Relaxed structures from a DFT study of the hcp Ru(0001) / 7.2 C atoms per nm² / CsCl-type RuAl(110) junction

They can include metastable forms and reference structures, such as a clean host or a free molecule. Learned potentials proposed many of the starting structures, and made any amorphous part.

The stack (Al40C7Ru115), relaxed in r2SCAN under constraints:
162
Lattice="7.2308 0 0 2.4954 13.5277 0 0 0 33" pbc="T T F"
Ru 4.129 0.6 6.5
Ru 6.705 1.501 6.5
Ru 2.051 2.403 6.5
Ru 4.628 3.305 6.5
Ru 7.204 4.207 6.5
Ru 2.55 5.109 6.5
Ru 5.127 6.011 6.5
Ru 7.703 6.913 6.5
Ru 3.049 7.814 6.5
Ru 5.626 8.716 6.5
Ru 8.202 9.618 6.5
Ru 3.548 10.52 6.5
Ru 6.125 11.422 6.5
Ru 8.702 12.324 6.5
Ru 4.047 13.226 6.5
Ru 7.23 0.002 8.614
Ru 2.576 0.903 8.614
Ru 5.153 1.805 8.614
Ru 7.729 2.707 8.614
Ru 3.075 3.609 8.614
Ru 5.652 4.511 8.614
Ru 8.228 5.413 8.614
Ru 3.574 6.315 8.614
Ru 6.151 7.216 8.614
Ru 8.727 8.118 8.614
Ru 4.073 9.02 8.614
Ru 6.65 9.922 8.614
Ru 9.227 10.824 8.614
Ru 4.572 11.726 8.614
Ru 7.149 12.628 8.614
Ru 4.121 0.6 10.733
Ru 6.699 1.51 10.715
Ru 2.037 2.403 10.714
Ru 4.625 3.308 10.726
Ru 7.201 4.199 10.701
Ru 2.557 5.109 10.741
Ru 5.138 6.008 10.7
Ru 7.715 6.923 10.729
Ru 3.055 7.827 10.688
Ru 5.639 8.728 10.733
Ru 8.204 9.622 10.692
Ru 3.555 10.532 10.736
Ru 6.12 11.42 10.7
Ru 8.703 12.328 10.716
Ru 4.037 13.23 10.717
Ru 2.526 0.932 12.838
Ru 5.126 1.814 12.834
Ru 3.057 3.584 12.849
Ru 8.214 5.396 12.807
Ru 3.618 6.377 12.811
Ru 6.175 7.198 12.821
Ru 1.559 8.153 12.849
Ru 4.091 9.021 12.821
Ru 2 10.837 12.831
Ru 7.152 12.601 12.838
Ru 7.202 0.005 12.872
Ru 7.722 2.736 12.916
Ru 5.651 4.521 12.87
Ru 6.7 9.936 12.863
Ru 4.598 11.741 12.867
Ru 2.669 5.131 14.83
Ru 6.749 1.5 14.943
Ru 4.587 3.41 14.946
Ru 7.85 6.9 14.905
Ru 5.751 8.705 14.939
Ru 4.039 0.562 14.962
Ru 5.115 5.984 14.96
Ru 3.066 7.777 14.979
Ru 8.203 9.553 14.989
Ru 3.622 10.544 14.977
Ru 6.088 11.34 14.981
Ru 8.714 12.353 15.013
Ru 3.936 13.185 14.964
Ru 1.971 2.506 15.127
Ru 7.142 4.167 15.055
C 5.115 1.811 15.964
C 6.359 7.031 16.13
C 4.198 8.936 16.12
C 2 10.759 16.139
C 2.278 0.885 16.19
C 1.304 5.011 16.19
C 7.031 12.548 16.166
Ru 0.634 1.021 17.412
Ru 2.809 4.402 17.427
Ru 5.461 12.889 17.422
Ru 7.568 6.08 17.534
Ru 5.172 7.763 17.51
Ru 2.83 9.46 17.476
Ru 7.75 11.162 17.463
Ru 5.406 2.76 17.586
Al 5.186 5.202 17.629
Al 2.768 6.895 17.611
Al 7.639 8.594 17.578
Al 5.314 10.32 17.585
Al 3.004 12.061 17.621
Al 5.414 0.268 17.698
Al 7.735 3.512 17.719
Al 3.008 1.98 17.788
Ru 6.511 9.493 19.65
Ru 4.148 11.186 19.647
Al 1.695 0.192 19.735
Ru 4.122 1.029 19.729
Ru 1.698 2.726 19.747
Ru 6.514 4.442 19.735
Ru 4.065 6.111 19.675
Ru 1.654 7.795 19.666
Al 6.57 12.026 19.744
Ru 9.007 12.866 19.684
Al 6.542 1.88 19.761
Al 4.112 3.583 19.767
Al 1.686 5.255 19.753
Al 6.465 6.967 19.799
Al 4.077 8.652 19.778
Al 8.941 10.333 19.757
Al 2.895 6.96 21.836
Al 7.722 8.652 21.835
Al 5.333 10.338 21.833
Ru 7.751 11.183 21.846
Al 2.948 12.021 21.843
Ru 5.36 12.871 21.849
Al 5.292 0.182 21.859
Ru 0.472 1.029 21.859
Al 2.889 1.878 21.866
Ru 5.299 2.725 21.866
Al 7.704 3.574 21.866
Ru 2.888 4.421 21.865
Al 5.292 5.272 21.85
Ru 7.722 6.116 21.872
Ru 5.309 7.807 21.865
Ru 2.911 9.494 21.852
Al 1.658 0.191 23.974
Ru 4.073 1.036 23.974
Al 6.489 1.882 23.974
Ru 1.674 2.727 23.974
Al 4.089 3.573 23.974
Ru 6.505 4.418 23.974
Al 1.69 5.264 23.974
Ru 4.105 6.109 23.974
Al 6.521 6.955 23.974
Ru 1.706 7.8 23.974
Al 4.121 8.646 23.974
Ru 6.537 9.491 23.974
Al 8.952 10.337 23.974
Ru 4.137 11.182 23.974
Al 6.553 12.028 23.974
Ru 8.968 12.873 23.974
Al 5.273 0.191 26.106
Ru 0.458 1.036 26.106
Al 2.874 1.882 26.106
Ru 5.289 2.727 26.106
Al 7.705 3.573 26.106
Ru 2.89 4.418 26.106
Al 5.305 5.264 26.106
Ru 7.721 6.109 26.106
Al 2.905 6.955 26.106
Ru 5.321 7.8 26.106
Al 7.737 8.646 26.106
Ru 2.921 9.491 26.106
Al 5.337 10.337 26.106
Ru 7.753 11.182 26.106
Al 2.937 12.028 26.106
Ru 5.353 12.873 26.106

The stack (Al40C7Ru115), relaxed in r2SCAN under constraints:
162
Lattice="7.2308 0 0 2.4954 13.5277 0 0 0 33" pbc="T T F"
Ru 4.129 0.6 6.5
Ru 6.705 1.501 6.5
Ru 2.051 2.403 6.5
Ru 4.628 3.305 6.5
Ru 7.204 4.207 6.5
Ru 2.55 5.109 6.5
Ru 5.127 6.011 6.5
Ru 7.703 6.913 6.5
Ru 3.049 7.814 6.5
Ru 5.626 8.716 6.5
Ru 8.202 9.618 6.5
Ru 3.548 10.52 6.5
Ru 6.125 11.422 6.5
Ru 8.702 12.324 6.5
Ru 4.047 13.226 6.5
Ru 7.23 0.002 8.614
Ru 2.576 0.903 8.614
Ru 5.153 1.805 8.614
Ru 7.729 2.707 8.614
Ru 3.075 3.609 8.614
Ru 5.652 4.511 8.614
Ru 8.228 5.413 8.614
Ru 3.574 6.315 8.614
Ru 6.151 7.216 8.614
Ru 8.727 8.118 8.614
Ru 4.073 9.02 8.614
Ru 6.65 9.922 8.614
Ru 9.227 10.824 8.614
Ru 4.572 11.726 8.614
Ru 7.149 12.628 8.614
Ru 4.126 0.607 10.735
Ru 6.704 1.507 10.703
Ru 2.041 2.41 10.74
Ru 4.614 3.311 10.719
Ru 7.19 4.197 10.718
Ru 2.547 5.112 10.712
Ru 5.117 6.002 10.714
Ru 7.711 6.911 10.729
Ru 3.065 7.81 10.7
Ru 5.635 8.726 10.729
Ru 8.208 9.631 10.684
Ru 3.562 10.532 10.735
Ru 6.13 11.424 10.693
Ru 8.71 12.337 10.735
Ru 4.049 13.23 10.699
Ru 2.565 0.919 12.848
Ru 5.157 1.801 12.848
Ru 8.195 5.367 12.826
Ru 6.13 7.202 12.804
Ru 1.541 8.188 12.804
Ru 4.099 9.003 12.82
Ru 6.71 9.958 12.85
Ru 2.015 10.825 12.818
Ru 7.156 12.635 12.83
Ru 0.036 0.019 12.86
Ru 7.699 2.723 12.869
Ru 3.028 3.628 12.87
Ru 5.637 4.524 12.878
Ru 3.572 6.322 12.885
Ru 4.631 11.753 12.864
Ru 7.842 6.925 14.79
Ru 4.495 3.232 14.917
Ru 5.782 8.711 14.908
Ru 3.686 10.525 14.936
Ru 4.15 0.639 14.992
Ru 6.629 1.443 14.958
Ru 2.485 5.187 14.952
Ru 3.029 7.79 14.969
Ru 8.231 9.595 14.975
Ru 6.137 11.37 14.993
Ru 8.787 12.349 14.963
Ru 4.016 13.17 14.981
Ru 2.034 2.488 15.063
Ru 7.173 4.292 15.109
Ru 5.057 6.037 15.088
C 2.484 0.861 16.146
C 4.275 8.842 16.119
C 2.14 10.742 16.12
C 7.183 12.574 16.13
C 7.507 2.65 16.173
C 5.259 4.405 16.183
C 6.516 6.993 16.155
Ru 3.498 4.551 17.33
Ru 0.929 1.19 17.444
Ru 5.862 2.894 17.433
Ru 8.104 6.254 17.354
Ru 5.558 7.952 17.547
Ru 3.155 9.609 17.523
Ru 8.037 11.298 17.483
Ru 5.723 13.01 17.454
Al 5.718 0.354 17.601
Al 7.997 8.741 17.644
Al 5.62 10.45 17.587
Al 3.291 12.153 17.577
Al 3.408 2.09 17.654
Al 1.065 3.829 17.706
Al 3.216 7.021 17.654
Al 5.804 5.463 17.844
Ru 9.37 13.028 19.645
Al 2.075 0.346 19.741
Ru 4.516 1.195 19.659
Al 6.938 2.033 19.739
Ru 2.138 2.884 19.683
Al 4.54 3.731 19.737
Ru 6.966 4.561 19.737
Al 2.124 5.417 19.73
Ru 4.497 6.272 19.725
Ru 2.065 7.944 19.675
Ru 6.874 9.642 19.674
Ru 4.5 11.34 19.651
Al 6.92 7.104 19.772
Al 4.456 8.811 19.811
Al 2.064 10.494 19.785
Al 6.93 12.184 19.755
Al 5.681 0.343 21.833
Ru 0.868 1.189 21.838
Al 3.294 2.03 21.842
Ru 5.706 2.878 21.846
Ru 3.302 4.568 21.849
Al 8.116 8.8 21.835
Al 5.715 10.494 21.836
Al 3.328 12.184 21.83
Ru 5.75 13.029 21.839
Al 0.9 3.717 21.859
Al 5.709 5.416 21.854
Ru 8.123 6.257 21.857
Al 3.289 7.113 21.852
Ru 5.711 7.953 21.864
Ru 3.298 9.651 21.863
Ru 8.135 11.341 21.85
Al 2.055 0.344 23.967
Ru 4.471 1.19 23.967
Al 6.887 2.035 23.967
Ru 2.071 2.88 23.967
Al 4.487 3.726 23.967
Ru 6.903 4.571 23.967
Al 2.087 5.417 23.967
Ru 4.503 6.262 23.967
Al 6.919 7.108 23.967
Ru 2.103 7.953 23.967
Al 4.519 8.799 23.967
Ru 6.935 9.644 23.967
Al 2.119 10.49 23.967
Ru 4.535 11.335 23.967
Al 6.951 12.181 23.967
Ru 9.366 13.026 23.967
Al 5.671 0.344 26.099
Ru 0.856 1.19 26.099
Al 3.271 2.035 26.099
Ru 5.687 2.88 26.099
Al 0.872 3.726 26.099
Ru 3.287 4.571 26.099
Al 5.703 5.417 26.099
Ru 8.118 6.262 26.099
Al 3.303 7.108 26.099
Ru 5.719 7.953 26.099
Al 8.134 8.799 26.099
Ru 3.319 9.644 26.099
Al 5.735 10.49 26.099
Ru 8.15 11.335 26.099
Al 3.335 12.181 26.099
Ru 5.751 13.026 26.099

The stack (Al40C7Ru115), relaxed in r2SCAN under constraints:
162
Lattice="7.2308 0 0 2.4954 13.5277 0 0 0 33" pbc="T T F"
Ru 4.129 0.6 6.5
Ru 6.705 1.501 6.5
Ru 2.051 2.403 6.5
Ru 4.628 3.305 6.5
Ru 7.204 4.207 6.5
Ru 2.55 5.109 6.5
Ru 5.127 6.011 6.5
Ru 7.703 6.913 6.5
Ru 3.049 7.814 6.5
Ru 5.626 8.716 6.5
Ru 8.202 9.618 6.5
Ru 3.548 10.52 6.5
Ru 6.125 11.422 6.5
Ru 8.702 12.324 6.5
Ru 4.047 13.226 6.5
Ru 7.23 0.002 8.614
Ru 2.576 0.903 8.614
Ru 5.153 1.805 8.614
Ru 7.729 2.707 8.614
Ru 3.075 3.609 8.614
Ru 5.652 4.511 8.614
Ru 8.228 5.413 8.614
Ru 3.574 6.315 8.614
Ru 6.151 7.216 8.614
Ru 8.727 8.118 8.614
Ru 4.073 9.02 8.614
Ru 6.65 9.922 8.614
Ru 9.227 10.824 8.614
Ru 4.572 11.726 8.614
Ru 7.149 12.628 8.614
Ru 4.141 0.608 10.724
Ru 6.708 1.508 10.696
Ru 2.057 2.419 10.735
Ru 4.628 3.307 10.701
Ru 7.206 4.217 10.741
Ru 2.547 5.11 10.703
Ru 5.121 6.011 10.742
Ru 7.694 6.916 10.717
Ru 3.033 7.805 10.711
Ru 5.628 8.716 10.703
Ru 8.185 9.6 10.718
Ru 3.549 10.514 10.727
Ru 6.137 11.412 10.702
Ru 8.704 12.335 10.736
Ru 4.052 13.237 10.698
Ru 0.048 0.055 12.842
Ru 2.597 0.904 12.8
Ru 0.506 2.711 12.836
Ru 5.65 4.518 12.844
Ru 4.053 8.95 12.783
Ru 9.178 10.807 12.808
Ru 4.595 11.772 12.807
Ru 7.137 12.613 12.805
Ru 5.207 1.831 12.866
Ru 3.121 3.627 12.871
Ru 1.021 5.428 12.867
Ru 3.544 6.335 12.864
Ru 6.128 7.237 12.87
Ru 1.499 8.124 12.872
Ru 6.626 9.92 12.908
Ru 3.567 10.534 14.782
Ru 4.25 0.581 14.92
Ru 2.158 2.4 14.946
Ru 8.803 12.312 14.888
Ru 6.71 1.468 15.012
Ru 4.613 3.252 14.999
Ru 7.254 4.255 14.976
Ru 2.498 5.059 14.984
Ru 5.127 6.09 15.024
Ru 7.59 6.879 14.953
Ru 5.551 8.782 14.956
Ru 6.057 11.337 15
Ru 4.038 13.16 15.022
Ru 3.023 7.935 15.084
Ru 8.112 9.7 15.069
C 0.586 2.662 16.12
C 5.621 4.489 16.135
C 2.761 0.755 16.155
C 3.42 6.301 16.153
C 8.415 8.111 16.162
C 3.195 11.728 16.244
C 7.337 12.271 16.184
Ru 6.713 8.285 17.348
Ru 4.198 10.047 17.303
Ru 1.837 6.617 17.433
Ru 1.57 1.534 17.526
Ru 6.453 3.212 17.489
Ru 4.134 4.907 17.457
Ru 8.873 11.685 17.5
Al 4.032 2.356 17.6
Al 1.695 4.074 17.594
Al 6.615 5.803 17.619
Al 4.288 7.562 17.64
Ru 6.481 13.381 17.575
Al 6.394 0.673 17.677
Al 6.522 10.762 17.668
Al 1.847 9.22 17.769
Al 4.136 12.557 17.813
Ru 5.256 1.556 19.699
Ru 2.884 3.244 19.662
Ru 7.751 4.94 19.657
Al 2.945 5.777 19.739
Ru 5.374 6.627 19.66
Al 7.787 7.472 19.721
Ru 2.992 8.31 19.696
Al 5.387 9.153 19.71
Ru 7.777 10.003 19.711
Ru 5.364 11.68 19.723
Ru 2.913 13.393 19.727
Al 2.835 0.712 19.826
Al 0.449 2.408 19.789
Al 5.313 4.092 19.758
Al 2.964 10.842 19.762
Al 7.757 12.534 19.802
Al 4.085 2.403 21.849
Al 1.702 4.091 21.839
Ru 4.12 4.938 21.845
Al 6.544 5.779 21.838
Ru 1.727 6.625 21.841
Al 4.151 7.462 21.849
Ru 6.558 8.308 21.845
Al 6.476 0.712 21.863
Ru 1.667 1.557 21.874
Ru 6.508 3.252 21.858
Al 1.744 9.154 21.851
Ru 4.158 9.994 21.855
Al 6.567 10.843 21.863
Ru 8.98 11.69 21.87
Al 4.155 12.537 21.858
Ru 6.569 13.385 21.878
Al 2.883 0.704 23.975
Ru 5.299 1.549 23.975
Al 0.484 2.395 23.975
Ru 2.899 3.24 23.975
Al 5.315 4.086 23.975
Ru 7.731 4.931 23.975
Al 2.915 5.777 23.975
Ru 5.331 6.622 23.975
Al 7.747 7.468 23.975
Ru 2.931 8.313 23.975
Al 5.347 9.159 23.975
Ru 7.763 10.004 23.975
Al 2.947 10.85 23.975
Ru 5.363 11.695 23.975
Al 7.779 12.541 23.975
Ru 2.963 13.386 23.975
Al 6.499 0.704 26.106
Ru 1.684 1.549 26.106
Al 4.099 2.395 26.106
Ru 6.515 3.24 26.106
Al 1.7 4.086 26.106
Ru 4.115 4.931 26.106
Al 6.531 5.777 26.106
Ru 1.716 6.622 26.106
Al 4.131 7.468 26.106
Ru 6.547 8.313 26.106
Al 1.732 9.159 26.106
Ru 4.147 10.004 26.106
Al 6.563 10.85 26.106
Ru 8.978 11.695 26.106
Al 4.163 12.541 26.106
Ru 6.579 13.386 26.106

The stack (Al40C7Ru115), relaxed in r2SCAN under constraints:
162
Lattice="7.2308 0 0 2.4954 13.5277 0 0 0 33" pbc="T T F"
Ru 4.129 0.6 6.5
Ru 6.705 1.501 6.5
Ru 2.051 2.403 6.5
Ru 4.628 3.305 6.5
Ru 7.204 4.207 6.5
Ru 2.55 5.109 6.5
Ru 5.127 6.011 6.5
Ru 7.703 6.913 6.5
Ru 3.049 7.814 6.5
Ru 5.626 8.716 6.5
Ru 8.202 9.618 6.5
Ru 3.548 10.52 6.5
Ru 6.125 11.422 6.5
Ru 8.702 12.324 6.5
Ru 4.047 13.226 6.5
Ru 7.23 0.002 8.614
Ru 2.576 0.903 8.614
Ru 5.153 1.805 8.614
Ru 7.729 2.707 8.614
Ru 3.075 3.609 8.614
Ru 5.652 4.511 8.614
Ru 8.228 5.413 8.614
Ru 3.574 6.315 8.614
Ru 6.151 7.216 8.614
Ru 8.727 8.118 8.614
Ru 4.073 9.02 8.614
Ru 6.65 9.922 8.614
Ru 9.227 10.824 8.614
Ru 4.572 11.726 8.614
Ru 7.149 12.628 8.614
Ru 4.138 0.615 10.725
Ru 6.708 1.51 10.702
Ru 2.047 2.41 10.746
Ru 4.615 3.289 10.699
Ru 7.201 4.189 10.719
Ru 2.55 5.104 10.703
Ru 5.117 6.015 10.711
Ru 7.695 6.906 10.716
Ru 3.049 7.812 10.727
Ru 5.617 8.716 10.697
Ru 8.204 9.621 10.676
Ru 3.546 10.525 10.729
Ru 6.132 11.434 10.684
Ru 8.711 12.339 10.731
Ru 4.048 13.242 10.706
Ru 6.648 9.943 12.746
Ru 0.046 0.035 12.842
Ru 2.606 0.907 12.836
Ru 5.618 4.482 12.841
Ru 4.086 9.045 12.828
Ru 9.217 10.809 12.819
Ru 4.603 11.772 12.791
Ru 7.157 12.637 12.825
Ru 5.189 1.8 12.875
Ru 0.504 2.694 12.936
Ru 3.073 3.61 12.874
Ru 0.988 5.343 12.861
Ru 3.575 6.257 12.88
Ru 6.056 7.278 12.855
Ru 8.71 8.185 12.853
C 6.588 5.734 14.131
C 2.029 6.643 14.133
Ru 8.102 9.663 14.941
Ru 3.616 10.571 14.914
Ru 6.099 11.375 14.916
Ru 8.843 12.317 14.903
Ru 4.26 0.564 14.996
Ru 6.756 1.493 15.008
Ru 2.015 2.456 15.046
Ru 4.515 3.142 14.992
Ru 5.66 8.863 14.975
Ru 4.029 13.166 14.958
Ru 7.212 4.113 15.224
Ru 2.545 5.009 15.155
Ru 7.582 7.076 15.238
Ru 2.914 7.969 15.29
Ru 5.052 6.043 15.421
C 2.614 0.82 16.088
C 7.348 12.38 16.115
C 2.314 9.966 16.247
C 5.415 4.225 16.262
C 4.609 7.866 16.259
Ru 1.169 1.032 17.408
Ru 6.08 2.732 17.418
Ru 3.741 4.404 17.439
Ru 1.33 6.065 17.416
Ru 8.449 11.158 17.443
Al 6.024 0.2 17.499
Al 1.297 3.562 17.523
Ru 6.115 7.753 17.507
Ru 3.7 9.434 17.542
Al 3.648 11.994 17.511
Ru 6.026 12.874 17.453
Al 3.667 1.908 17.613
Al 8.493 8.559 17.601
Al 6.076 10.293 17.567
Al 6.214 5.306 17.791
Al 3.637 6.856 17.778
Ru 4.839 1.003 19.625
Ru 2.453 2.713 19.635
Ru 7.309 9.463 19.644
Ru 4.885 11.166 19.621
Ru 2.475 12.844 19.598
Al 2.392 0.182 19.704
Al 7.258 1.848 19.692
Al 4.887 3.531 19.712
Ru 7.328 4.367 19.699
Al 2.481 5.233 19.713
Ru 4.902 6.074 19.733
Al 7.327 6.917 19.741
Ru 2.475 7.78 19.71
Al 2.482 10.315 19.724
Al 7.288 12.002 19.709
Al 4.912 8.615 19.761
Al 6.04 0.158 21.792
Ru 1.222 1.004 21.809
Al 3.644 1.849 21.794
Ru 6.064 2.688 21.815
Al 1.261 3.532 21.827
Ru 3.671 4.383 21.822
Al 6.097 5.221 21.833
Ru 1.274 6.074 21.833
Al 3.68 6.928 21.837
Ru 6.101 7.77 21.837
Al 8.501 8.625 21.823
Ru 3.69 9.468 21.828
Al 6.102 10.314 21.795
Ru 8.517 11.159 21.817
Al 3.7 12.003 21.788
Ru 6.117 12.848 21.813
Al 2.431 0.161 23.937
Ru 4.847 1.006 23.937
Al 7.262 1.852 23.937
Ru 2.447 2.697 23.937
Al 4.863 3.543 23.937
Ru 7.278 4.388 23.937
Al 2.463 5.234 23.937
Ru 4.879 6.079 23.937
Al 7.294 6.925 23.937
Ru 2.479 7.77 23.937
Al 4.895 8.616 23.937
Ru 7.31 9.461 23.937
Al 2.495 10.307 23.937
Ru 4.911 11.152 23.937
Al 7.326 11.998 23.937
Ru 2.511 12.843 23.937
Al 6.047 0.161 26.069
Ru 1.232 1.006 26.069
Al 3.647 1.852 26.069
Ru 6.063 2.697 26.069
Al 1.247 3.543 26.069
Ru 3.663 4.388 26.069
Al 6.079 5.234 26.069
Ru 1.263 6.079 26.069
Al 3.679 6.925 26.069
Ru 6.095 7.77 26.069
Al 8.51 8.616 26.069
Ru 3.695 9.461 26.069
Al 6.111 10.307 26.069
Ru 8.526 11.152 26.069
Al 3.711 11.998 26.069
Ru 6.127 12.843 26.069

The stack (Al40C7Ru114), relaxed in r2SCAN under constraints:
161
Lattice="7.2308 0 0 2.4954 13.5277 0 0 0 33" pbc="T T F"
Ru 4.129 0.6 6.5
Ru 6.705 1.501 6.5
Ru 2.051 2.403 6.5
Ru 4.628 3.305 6.5
Ru 7.204 4.207 6.5
Ru 2.55 5.109 6.5
Ru 5.127 6.011 6.5
Ru 7.703 6.913 6.5
Ru 3.049 7.814 6.5
Ru 5.626 8.716 6.5
Ru 8.202 9.618 6.5
Ru 3.548 10.52 6.5
Ru 6.125 11.422 6.5
Ru 8.702 12.324 6.5
Ru 4.047 13.226 6.5
Ru 7.23 0.002 8.614
Ru 2.576 0.903 8.614
Ru 5.153 1.805 8.614
Ru 7.729 2.707 8.614
Ru 3.075 3.609 8.614
Ru 5.652 4.511 8.614
Ru 8.228 5.413 8.614
Ru 3.574 6.315 8.614
Ru 6.151 7.216 8.614
Ru 8.727 8.118 8.614
Ru 4.073 9.02 8.614
Ru 6.65 9.922 8.614
Ru 9.227 10.824 8.614
Ru 4.572 11.726 8.614
Ru 7.149 12.628 8.614
Ru 4.142 0.605 10.726
Ru 6.708 1.501 10.692
Ru 2.061 2.414 10.733
Ru 4.628 3.308 10.697
Ru 7.202 4.216 10.734
Ru 2.545 5.114 10.7
Ru 5.122 6.017 10.734
Ru 7.69 6.917 10.719
Ru 3.036 7.818 10.735
Ru 5.62 8.73 10.718
Ru 8.19 9.597 10.722
Ru 3.554 10.516 10.713
Ru 6.144 11.401 10.707
Ru 8.717 12.334 10.733
Ru 4.046 13.233 10.691
Ru 2.594 0.893 12.815
Ru 0.505 2.708 12.818
Ru 5.647 4.521 12.836
Ru 9.19 10.815 12.834
Ru 4.613 11.778 12.813
Ru 7.169 12.61 12.812
Ru 0.067 0.049 12.863
Ru 5.212 1.832 12.852
Ru 3.11 3.632 12.852
Ru 1.007 5.422 12.854
Ru 3.543 6.325 12.865
Ru 6.102 7.256 12.879
Ru 8.705 8.115 12.859
Ru 4.053 8.997 12.868
Ru 6.658 9.924 12.945
C 3.557 10.587 13.997
Ru 4.266 0.591 14.908
Ru 2.137 2.412 14.939
Ru 7.562 6.861 14.937
Ru 8.893 12.281 14.906
Ru 6.709 1.447 14.992
Ru 4.597 3.242 14.972
Ru 7.23 4.247 14.973
Ru 2.483 5.048 14.968
Ru 5.104 6.081 15.016
Ru 5.593 8.79 15.021
Ru 6.036 11.368 15.034
Ru 4.062 13.152 15.031
Ru 3.013 7.877 15.109
Ru 8.131 9.706 15.101
Ru 3.584 10.462 15.909
C 2.717 0.82 16.1
C 0.537 2.657 16.107
C 5.572 4.472 16.121
C 8.403 8.065 16.139
C 7.351 12.406 16.066
C 3.4 6.27 16.169
Ru 6.314 3.095 17.429
Ru 4.045 4.807 17.412
Ru 1.816 6.537 17.41
Ru 6.767 8.185 17.351
Ru 8.549 11.544 17.426
Al 6.172 0.506 17.531
Ru 1.37 1.385 17.453
Al 3.871 2.232 17.525
Al 1.59 3.991 17.539
Al 4.28 7.766 17.488
Al 6.028 10.542 17.527
Ru 6.172 13.189 17.461
Al 6.546 5.735 17.557
Al 3.747 12.297 17.608
Al 1.94 9.208 17.662
Ru 5.221 6.559 19.539
Ru 5.089 1.432 19.596
Ru 2.735 3.13 19.588
Ru 7.611 4.831 19.595
Ru 7.599 9.886 19.583
Ru 5.144 11.568 19.637
Ru 2.727 13.264 19.618
Al 2.656 0.596 19.711
Al 7.523 2.288 19.703
Al 5.17 3.992 19.685
Al 2.811 5.662 19.679
Al 7.651 7.363 19.678
Ru 2.854 8.204 19.65
Al 5.248 9.046 19.735
Al 7.554 12.415 19.684
Al 2.741 10.751 19.753
Al 6.375 5.666 21.744
Al 6.309 0.599 21.769
Ru 1.502 1.438 21.788
Al 3.923 2.282 21.765
Ru 6.345 3.135 21.778
Al 1.541 3.972 21.766
Ru 3.96 4.82 21.773
Ru 1.569 6.511 21.782
Al 4.007 7.345 21.785
Ru 6.409 8.186 21.798
Al 8.796 9.059 21.768
Ru 3.98 9.883 21.795
Al 6.395 10.719 21.769
Ru 8.783 11.592 21.806
Al 3.963 12.427 21.784
Ru 6.394 13.267 21.789
Al 2.716 0.591 23.899
Ru 5.132 1.436 23.899
Al 7.548 2.282 23.899
Ru 2.732 3.127 23.899
Al 5.148 3.973 23.899
Ru 7.564 4.818 23.899
Al 2.748 5.663 23.899
Ru 5.164 6.509 23.899
Al 7.579 7.354 23.899
Ru 2.764 8.2 23.899
Al 5.18 9.045 23.899
Ru 7.595 9.891 23.899
Al 2.78 10.736 23.899
Ru 5.196 11.582 23.899
Al 7.611 12.427 23.899
Ru 2.796 13.273 23.899
Al 6.332 0.591 26.031
Ru 1.517 1.436 26.031
Al 3.932 2.282 26.031
Ru 6.348 3.127 26.031
Al 1.533 3.973 26.031
Ru 3.948 4.818 26.031
Al 6.364 5.663 26.031
Ru 1.548 6.509 26.031
Al 3.964 7.354 26.031
Ru 6.38 8.2 26.031
Al 8.795 9.045 26.031
Ru 3.98 9.891 26.031
Al 6.396 10.736 26.031
Ru 8.811 11.582 26.031
Al 3.996 12.427 26.031
Ru 6.412 13.273 26.031
